Relaxed structures: I4/mcm V5Si3(100) on P3121 Te(10-10)

2 cells of V5Si3(100) on 3 of Te(10-10), with [001] along [1-210]; the film is strained by −4.4% and −4.8% in the plane and +2.6% along its normal. The learned potential PET-MAD placed the film on the substrate, for up to three pairs of terminations. DFT then relaxed up to 6 Å on each side of the interface, with the rest of the substrate held and the rest of the film rigid, and the same atoms of each slab alone.

The interface (36 Si, 54 Te and 60 V atoms), relaxed in r2SCAN+rVV10:
150
Lattice="4.4666 0 0 0 17.851 0 0 0 50.4" pbc="T T F"
Te 2.749 5.838 6.877
Te 2.749 11.788 6.877
Te 2.749 17.738 6.877
Te 1.069 1.902 7.79
Te 1.069 7.852 7.79
Te 1.069 13.802 7.79
Te 2.817 3.876 8.902
Te 2.817 9.826 8.902
Te 2.817 15.777 8.902
Te 0.573 5.936 10.797
Te 0.573 11.886 10.797
Te 0.573 17.837 10.797
Te 3.282 1.983 11.811
Te 3.282 7.934 11.811
Te 3.282 13.884 11.811
Te 0.592 3.967 12.837
Te 0.592 9.917 12.837
Te 0.592 15.868 12.837
Te 2.826 0 14.653
Te 2.826 5.95 14.653
Te 2.826 11.901 14.653
Te 1.048 1.983 15.679
Te 1.048 7.934 15.679
Te 1.048 13.884 15.679
Te 2.826 3.967 16.705
Te 2.826 9.917 16.705
Te 2.826 15.868 16.705
Te 0.592 0 18.521
Te 0.592 5.95 18.521
Te 0.592 11.901 18.521
Te 3.282 1.983 19.547
Te 3.282 7.934 19.547
Te 3.282 13.884 19.547
Te 0.592 3.967 20.573
Te 0.592 9.917 20.573
Te 0.592 15.868 20.573
Te 2.826 0 22.389
Te 2.826 5.95 22.389
Te 2.826 11.901 22.389
Te 1.048 1.983 23.415
Te 1.048 7.934 23.415
Te 1.048 13.884 23.415
Te 2.881 4.129 24.457
Te 3.179 10.214 24.527
Te 3.049 16.164 24.699
Te 0.35 6.674 25.735
Te 0.312 12.351 25.745
Te 0.348 17.756 26.25
Te 3.258 1.897 27.606
Te 0.418 10.174 27.823
Te 0.561 4.757 28.715
Te 2.746 7.507 28.772
Te 2.692 16.442 28.837
Te 0.499 13.692 28.855
V 0.465 2.397 29.915
V 2.67 9.926 29.856
V 2.695 0.924 30.02
V 0.457 11.39 30.08
V 2.74 5.431 30.428
V 0.507 6.833 30.436
V 2.713 14.343 30.47
V 0.466 15.793 30.486
Si 2.705 3.115 30.946
Si 0.467 0.26 30.969
Si 0.46 9.159 30.952
Si 2.696 12.03 30.995
V 0.475 4.149 31.632
V 2.706 8.142 31.617
V 0.465 13.1 31.731
V 2.702 17.051 31.696
Si 1.602 6.14 32.48
Si 3.834 6.147 32.479
Si 1.587 15.074 32.515
Si 3.819 15.078 32.52
V 1.59 1.687 32.574
V 3.821 1.692 32.579
V 1.584 10.591 32.584
V 3.818 10.592 32.582
V 2.713 4.141 33.236
V 0.481 8.142 33.242
V 2.702 13.072 33.274
V 0.476 17.082 33.259
Si 2.709 0.183 34.11
Si 0.477 3.192 34.106
Si 2.708 9.088 34.106
Si 0.468 12.1 34.117
V 0.479 5.491 34.612
V 2.71 6.791 34.612
V 0.472 14.406 34.63
V 2.704 15.73 34.633
V 0.475 1.023 35.2
V 2.706 2.344 35.197
V 0.472 9.938 35.195
V 2.703 11.258 35.2
Si 2.708 4.661 35.707
Si 0.473 7.622 35.705
Si 2.708 13.586 35.707
Si 0.473 16.548 35.705
V 0.474 3.703 36.59
V 2.706 8.58 36.59
V 0.474 12.628 36.59
V 2.706 17.505 36.59
Si 1.59 1.678 37.31
Si 3.823 1.679 37.309
V 1.59 6.141 37.31
V 3.823 6.143 37.31
Si 1.59 10.604 37.31
Si 3.823 10.605 37.309
V 1.59 15.067 37.31
V 3.823 15.068 37.31
V 2.708 3.702 38.03
V 0.471 8.58 38.028
V 2.708 12.628 38.03
V 0.471 17.506 38.028
Si 0.473 4.679 38.885
Si 2.702 7.605 38.885
Si 0.473 13.605 38.885
Si 2.702 16.53 38.885
V 2.709 0.999 39.416
V 0.477 2.361 39.415
V 2.709 9.924 39.416
V 0.477 11.286 39.415
V 2.707 5.499 40.054
V 0.472 6.786 40.052
V 2.707 14.424 40.054
V 0.472 15.712 40.052
Si 0.475 0.21 40.478
Si 2.71 3.15 40.478
Si 0.475 9.135 40.478
Si 2.71 12.075 40.478
V 0.476 4.194 41.257
V 2.708 8.088 41.258
V 0.476 13.119 41.257
V 2.708 17.014 41.258
V 1.593 1.679 42.093
V 3.826 1.68 42.097
V 1.593 10.605 42.093
V 3.826 10.605 42.097
Si 1.593 6.14 42.283
Si 3.826 6.141 42.286
Si 1.593 15.066 42.283
Si 3.826 15.066 42.286
V 2.71 4.008 42.802
V 0.477 8.273 42.8
V 2.71 12.934 42.802
V 0.477 17.199 42.8
Si 2.709 -0.002 43.588
Si 0.477 3.359 43.589
Si 2.709 8.924 43.588
Si 0.477 12.284 43.589

The strained slab of I4/mcm V5Si3(100) alone (36 Si and 60 V atoms), relaxed in r2SCAN+rVV10:
96
Lattice="4.4666 0 0 0 17.851 0 0 0 26.88" pbc="T T F"
V 2.695 0.899 6.646
V 0.462 2.475 6.646
V 2.695 9.824 6.646
V 0.462 11.4 6.646
V 2.695 5.501 7.161
V 0.462 6.798 7.161
V 2.695 14.427 7.161
V 0.462 15.723 7.161
Si 0.462 0.216 7.449
Si 2.695 3.158 7.449
Si 0.462 9.141 7.449
Si 2.695 12.083 7.449
V 0.462 4.152 8.29
V 2.695 8.147 8.29
V 0.462 13.078 8.29
V 2.695 17.072 8.29
V 1.578 1.687 9.122
V 3.812 1.687 9.122
V 1.578 10.612 9.122
V 3.812 10.612 9.122
Si 1.579 6.149 9.173
Si 3.812 6.149 9.173
Si 1.579 15.075 9.173
Si 3.812 15.075 9.173
V 2.695 4.107 9.854
V 0.462 8.193 9.853
V 2.695 13.032 9.854
V 0.462 17.118 9.853
Si 2.695 0.203 10.704
Si 0.461 3.17 10.704
Si 2.695 9.129 10.704
Si 0.461 12.096 10.704
V 0.462 5.475 11.259
V 2.695 6.824 11.259
V 0.462 14.4 11.259
V 2.695 15.749 11.259
V 0.461 1.02 11.809
V 2.694 2.353 11.809
V 0.461 9.946 11.809
V 2.694 11.279 11.809
Si 2.697 4.669 12.323
Si 0.462 7.63 12.321
Si 2.697 13.595 12.323
Si 0.462 16.556 12.321
V 0.462 3.711 13.206
V 2.694 8.588 13.206
V 0.462 12.636 13.206
V 2.694 17.513 13.206
Si 1.578 1.686 13.926
Si 3.812 1.687 13.925
V 1.578 6.149 13.925
V 3.811 6.151 13.926
Si 1.578 10.612 13.926
Si 3.812 10.613 13.925
V 1.578 15.075 13.925
V 3.811 15.076 13.926
V 2.696 3.71 14.645
V 0.459 8.588 14.644
V 2.696 12.636 14.645
V 0.459 17.514 14.644
Si 0.461 4.687 15.501
Si 2.691 7.613 15.501
Si 0.461 13.613 15.501
Si 2.691 16.538 15.501
V 2.697 1.007 16.032
V 0.465 2.369 16.031
V 2.697 9.932 16.032
V 0.465 11.294 16.031
V 2.695 5.507 16.669
V 0.461 6.794 16.668
V 2.695 14.432 16.669
V 0.461 15.72 16.668
Si 0.464 0.218 17.093
Si 2.699 3.158 17.093
Si 0.464 9.143 17.093
Si 2.699 12.084 17.093
V 0.465 4.202 17.872
V 2.696 8.096 17.873
V 0.465 13.127 17.872
V 2.696 17.021 17.873
V 1.581 1.687 18.709
V 3.815 1.688 18.713
V 1.581 10.613 18.709
V 3.815 10.613 18.713
Si 1.581 6.148 18.898
Si 3.815 6.149 18.901
Si 1.581 15.074 18.898
Si 3.815 15.074 18.901
V 2.699 4.016 19.418
V 0.466 8.281 19.415
V 2.699 12.942 19.418
V 0.466 17.207 19.415
Si 2.697 0.006 20.204
Si 0.466 3.367 20.205
Si 2.697 8.932 20.204
Si 0.466 12.292 20.205

The interface (36 Si, 54 Te and 60 V atoms), relaxed in r2SCAN+rVV10:
150
Lattice="4.4666 0 0 0 17.851 0 0 0 50.4" pbc="T T F"
Te 2.749 5.838 6.596
Te 2.749 11.788 6.596
Te 2.749 17.738 6.596
Te 1.069 1.902 7.508
Te 1.069 7.852 7.508
Te 1.069 13.802 7.508
Te 2.817 3.876 8.62
Te 2.817 9.826 8.62
Te 2.817 15.777 8.62
Te 0.573 5.936 10.516
Te 0.573 11.886 10.516
Te 0.573 17.837 10.516
Te 3.282 1.983 11.529
Te 3.282 7.934 11.529
Te 3.282 13.884 11.529
Te 0.592 3.967 12.556
Te 0.592 9.917 12.556
Te 0.592 15.868 12.556
Te 2.826 0 14.372
Te 2.826 5.95 14.372
Te 2.826 11.901 14.372
Te 1.048 1.983 15.398
Te 1.048 7.934 15.398
Te 1.048 13.884 15.398
Te 2.826 3.967 16.424
Te 2.826 9.917 16.424
Te 2.826 15.868 16.424
Te 0.592 0 18.24
Te 0.592 5.95 18.24
Te 0.592 11.901 18.24
Te 3.282 1.983 19.266
Te 3.282 7.934 19.266
Te 3.282 13.884 19.266
Te 0.592 3.967 20.292
Te 0.592 9.917 20.292
Te 0.592 15.868 20.292
Te 2.826 0 22.108
Te 2.826 5.95 22.108
Te 2.826 11.901 22.108
Te 1.048 1.983 23.134
Te 1.048 7.934 23.134
Te 1.048 13.884 23.134
Te 2.793 9.914 24.103
Te 2.877 15.996 24.14
Te 3.089 4.174 24.251
Te 0.258 0.681 25.414
Te 0.083 6.087 25.884
Te 0.918 3.771 27.2
Te 1.655 11.71 27.401
Te 3.633 14.271 27.373
Te 3.11 0.949 28.652
Te 2.157 7.197 28.666
Te 4.328 9.634 28.713
Te 0.951 16.346 28.707
V 3.766 12.26 29.211
V 1.541 13.742 29.201
V 3.76 3.393 29.352
V 1.583 4.786 29.485
Si 1.496 2.485 30.318
Si 3.832 5.654 30.319
Si 1.599 11.46 30.33
Si 3.709 14.546 30.324
V 3.775 1.681 31.236
V 3.812 10.614 31.177
V 1.5 15.388 31.179
V 1.54 6.485 31.27
Si 2.653 8.561 31.688
Si 2.664 17.444 31.689
Si 0.421 8.54 31.762
Si 0.428 17.468 31.754
V 2.661 4.07 31.914
V 0.422 13.002 31.873
V 2.656 13.004 31.925
V 0.431 4.073 31.958
V 1.554 1.571 32.636
V 3.764 6.58 32.647
V 1.546 10.514 32.644
V 3.77 15.489 32.642
Si 3.773 2.583 33.525
Si 1.553 5.56 33.531
Si 3.787 11.519 33.501
Si 1.527 14.483 33.502
V 3.757 0.246 33.954
V 1.559 7.9 33.956
V 3.767 9.187 33.955
V 1.55 16.814 33.95
V 1.54 3.411 34.583
V 3.784 4.732 34.586
V 1.547 12.339 34.56
V 3.766 13.663 34.562
Si 1.532 1.078 35.074
Si 3.784 7.068 35.078
Si 1.536 10.012 35.079
Si 3.783 15.988 35.08
V 3.775 2.05 35.966
V 1.543 6.098 35.967
V 3.775 10.975 35.966
V 1.543 15.024 35.967
Si 0.426 4.075 36.685
Si 2.659 4.074 36.686
V 0.425 8.538 36.686
V 2.659 8.537 36.686
Si 0.426 13 36.685
Si 2.659 12.999 36.686
V 0.425 17.464 36.686
V 2.659 17.462 36.686
V 1.54 2.05 37.404
V 3.777 6.098 37.406
V 1.54 10.976 37.404
V 3.777 15.023 37.406
Si 3.771 1.075 38.278
Si 1.542 7.074 38.278
Si 3.771 10.001 38.278
Si 1.542 16 38.278
V 3.779 3.395 38.781
V 1.545 4.756 38.78
V 3.779 12.32 38.781
V 1.545 13.681 38.78
V 1.541 0.259 39.432
V 3.777 7.892 39.434
V 1.541 9.184 39.432
V 3.777 16.818 39.434
Si 1.547 2.618 39.834
Si 3.778 5.534 39.834
Si 1.547 11.543 39.834
Si 3.778 14.459 39.834
V 3.78 1.597 40.692
V 1.545 6.55 40.692
V 3.78 10.523 40.692
V 1.545 15.475 40.692
V 0.428 4.074 41.483
V 2.661 4.076 41.485
V 0.428 13 41.483
V 2.661 13.002 41.485
Si 0.428 8.536 41.67
Si 2.66 8.537 41.664
Si 0.428 17.461 41.67
Si 2.66 17.462 41.664
V 1.545 1.719 42.106
V 3.776 6.426 42.108
V 1.545 10.644 42.106
V 3.776 15.352 42.108
Si 3.778 2.38 43.099
Si 1.544 5.765 43.104
Si 3.778 11.306 43.099
Si 1.544 14.691 43.104
V 1.542 3.357 43.841
V 3.776 4.787 43.844
V 1.542 12.283 43.841
V 3.776 13.713 43.844

The strained slab of I4/mcm V5Si3(100) alone (36 Si and 60 V atoms), relaxed in r2SCAN+rVV10:
96
Lattice="4.4666 0 0 0 17.851 0 0 0 28" pbc="T T F"
V 3.796 3.31 6.802
V 1.563 4.769 6.802
V 3.796 12.236 6.802
V 1.563 13.695 6.802
Si 1.563 2.412 7.58
Si 3.796 5.668 7.58
Si 1.563 11.337 7.58
Si 3.796 14.594 7.58
V 3.796 1.709 8.564
V 1.563 6.37 8.565
V 3.796 10.635 8.564
V 1.563 15.295 8.565
Si 0.446 8.502 8.931
Si 2.679 8.502 8.929
Si 0.446 17.428 8.931
Si 2.679 17.428 8.929
V 0.446 4.039 9.226
V 2.68 4.04 9.226
V 0.446 12.965 9.226
V 2.679 12.965 9.226
V 1.563 1.545 9.959
V 3.796 6.534 9.959
V 1.563 10.471 9.959
V 3.796 15.459 9.959
Si 3.796 2.574 10.841
Si 1.563 5.505 10.841
Si 3.796 11.5 10.841
Si 1.563 14.43 10.841
V 3.796 0.213 11.218
V 1.563 7.866 11.219
V 3.796 9.138 11.218
V 1.563 16.792 11.219
V 1.563 3.366 11.896
V 3.796 4.713 11.896
V 1.563 12.291 11.896
V 3.796 13.639 11.896
Si 1.562 1.037 12.382
Si 3.797 7.042 12.383
Si 1.562 9.963 12.382
Si 3.797 15.968 12.383
V 3.796 2.015 13.28
V 1.564 6.064 13.281
V 3.796 10.941 13.28
V 1.564 14.989 13.281
Si 0.446 4.04 13.999
Si 2.679 4.039 14
V 0.446 8.504 14
V 2.679 8.502 14
Si 0.446 12.966 13.999
Si 2.679 12.965 14
V 0.446 17.429 14
V 2.679 17.428 14
V 1.561 2.016 14.718
V 3.798 6.063 14.72
V 1.561 10.941 14.718
V 3.798 14.989 14.72
Si 3.791 1.041 15.592
Si 1.563 7.04 15.592
Si 3.791 9.966 15.592
Si 1.563 15.965 15.592
V 3.8 3.36 16.095
V 1.565 4.721 16.094
V 3.8 12.286 16.095
V 1.565 13.647 16.094
V 1.562 0.224 16.746
V 3.797 7.858 16.748
V 1.562 9.15 16.746
V 3.797 16.783 16.748
Si 1.568 2.583 17.148
Si 3.799 5.499 17.148
Si 1.568 11.508 17.148
Si 3.799 14.425 17.148
V 3.8 1.563 18.006
V 1.565 6.515 18.006
V 3.8 10.488 18.006
V 1.565 15.441 18.006
V 0.449 4.04 18.797
V 2.682 4.042 18.799
V 0.449 12.965 18.797
V 2.682 12.967 18.799
Si 0.449 8.501 18.984
Si 2.681 8.502 18.979
Si 0.449 17.427 18.984
Si 2.681 17.428 18.979
V 1.566 1.684 19.42
V 3.797 6.392 19.422
V 1.566 10.61 19.42
V 3.797 15.318 19.422
Si 3.799 2.346 20.413
Si 1.565 5.731 20.418
Si 3.799 11.271 20.413
Si 1.565 14.656 20.418
V 1.562 3.323 21.155
V 3.797 4.753 21.158
V 1.562 12.248 21.155
V 3.797 13.678 21.158
